Relaxed crystal structures

PtBr2 (C2/m), relaxed in r2SCAN+rVV10:
{"group": "C2/m", "cell": {"a": 7.172, "b": 3.583, "c": 6.785, "beta": 111.56}, "sites": [["Pt", "2a", 0, 0, 0], ["Br", "4i", 0.5829, 0, 0.2628]]}

PtBr2 (P21/c), relaxed in r2SCAN+rVV10:
{"group": "P2_1/c", "cell": {"a": 5.808, "b": 4.054, "c": 6.801, "beta": 107.28}, "sites": [["Pt", "2a", 0, 0, 0], ["Br", "4e", 0.2581, 0.2507, 0.3155]]}

PtBrCl (P21), relaxed in r2SCAN+rVV10:
{"group": "P2_1", "cell": {"a": 5.641, "b": 4.034, "c": 6.609, "beta": 108.07}, "sites": [["Pt", "2a", 0.0004, 0, 0.7439], ["Br", "2a", 0.2648, 0.252, 0.0701], ["Cl", "2a", 0.2477, 0.2451, 0.5634]]}

Pt3BrCl5 (P1), relaxed in r2SCAN+rVV10:
{"group": "P1", "cell": {"a": 7.179, "b": 6.284, "c": 5.001, "alpha": 96.25, "beta": 70.61, "gamma": 83.85}, "sites": [["Pt", "1a", 0.171, 0.046, 0.165], ["Pt", "1a", 0.8313, 0.9542, 0.8356], ["Pt", "1a", 0.5079, 0.493, -0.0042], ["Cl", "1a", 0.2713, 0.3504, 0.3366], ["Cl", "1a", 0.7388, 0.6441, 0.6573], ["Br", "1a", 0.3992, 0.8297, 0.3267], ["Cl", "1a", 0.6164, 0.1674, 0.6845], ["Cl", "1a", 0.9507, 0.2484, 0.0029], ["Cl", "1a", 0.0469, 0.7532, 1.0031]]}

PtIBr (Cm), relaxed in r2SCAN+rVV10:
{"group": "Cm", "cell": {"a": 7.551, "b": 3.722, "c": 7.056, "beta": 113.22}, "sites": [["Pt", "2a", 0, 0, 0], ["Br", "2a", 0.5749, 0, 0.2544], ["I", "2a", 0.4183, 0, 0.7291]]}

PtBrCl (P-1), relaxed in r2SCAN+rVV10:
{"group": "P-1", "cell": {"a": 5.635, "b": 4.042, "c": 6.604, "alpha": 87.93, "beta": 106.72, "gamma": 90.76}, "sites": [["Pt", "1a", 0, 0, 0], ["Pt", "1g", 0, 0.5, 0.5], ["Br", "2i", 0.267, 0.2571, 0.3131], ["Cl", "2i", 0.2419, 0.2465, 0.8083]]}
